Relaxed crystal structures

Mg3Pt5O12 (Immm), relaxed in r2SCAN:
{"group": "Immm", "cell": {"a": 7.076, "b": 9.948, "c": 6.322}, "sites": [["Mg", "2a", 0, 0, 0], ["Pt", "2c", 0.5, 0.5, 0], ["Mg", "2b", 0, 0.5, 0.5], ["Mg", "2d", 0.5, 0, 0.5], ["Pt", "8k", 0.25, 0.25, 0.25], ["O", "8n", 0.2074, 0.1287, 0], ["O", "8n", 0.2875, 0.373, 0], ["O", "8l", 0, 0.3519, 0.2494]]}

Mg3Pt5O12 (Pmmm), no spin, relaxed in r2SCAN:
{"group": "Pmmm", "cell": {"a": 7.058, "b": 9.927, "c": 3.182}, "sites": [["Mg", "1a", 0, 0, 0], ["Pt", "1f", 0.5, 0.5, 0], ["Mg", "1b", 0.5, 0, 0], ["Mg", "1e", 0, 0.5, 0], ["Pt", "4z", 0.2501, 0.2498, 0.5], ["O", "4y", 0.2065, 0.1282, 0], ["O", "4y", 0.2874, 0.3723, 0], ["O", "2n", 0, 0.3525, 0.5], ["O", "2p", 0.5, 0.1473, 0.5]]}

Mg3Pd5O12 (Immm), relaxed in r2SCAN:
{"group": "Immm", "cell": {"a": 7.089, "b": 9.902, "c": 6.216}, "sites": [["Mg", "2a", 0, 0, 0], ["Pd", "2c", 0.5, 0.5, 0], ["Mg", "2b", 0, 0.5, 0.5], ["Mg", "2d", 0.5, 0, 0.5], ["Pd", "8k", 0.25, 0.25, 0.25], ["O", "8n", 0.2068, 0.1277, 0], ["O", "8n", 0.2903, 0.3737, 0], ["O", "8l", 0, 0.3501, 0.2488]]}

Mg3Pt5O12 (Cmmm), relaxed in r2SCAN:
{"group": "Cmmm", "cell": {"a": 7.078, "b": 9.95, "c": 6.319}, "sites": [["Mg", "2a", 0, 0, 0], ["Pt", "2d", 0, 0, 0.5], ["Mg", "2b", 0.5, 0, 0], ["Mg", "2c", 0.5, 0, 0.5], ["Pt", "8m", 0.25, 0.25, 0.2481], ["O", "8p", 0.2074, 0.1287, 0], ["O", "8q", 0.2128, 0.1269, 0.5], ["O", "8n", 0, 0.3518, 0.2494]]}

Mg3Pt5O8 (P-4m2), relaxed in r2SCAN:
{"group": "P-4m2", "cell": {"a": 5.759, "c": 5.656}, "sites": [["Mg", "1a", 0, 0, 0], ["Pt", "1d", 0, 0, 0.5], ["Pt", "4k", 0.2505, 0.5, 0.2513], ["Mg", "2g", 0, 0.5, 0.8053], ["O", "4h", 0.2458, 0.2458, 0], ["O", "4i", 0.2481, 0.2481, 0.5]]}
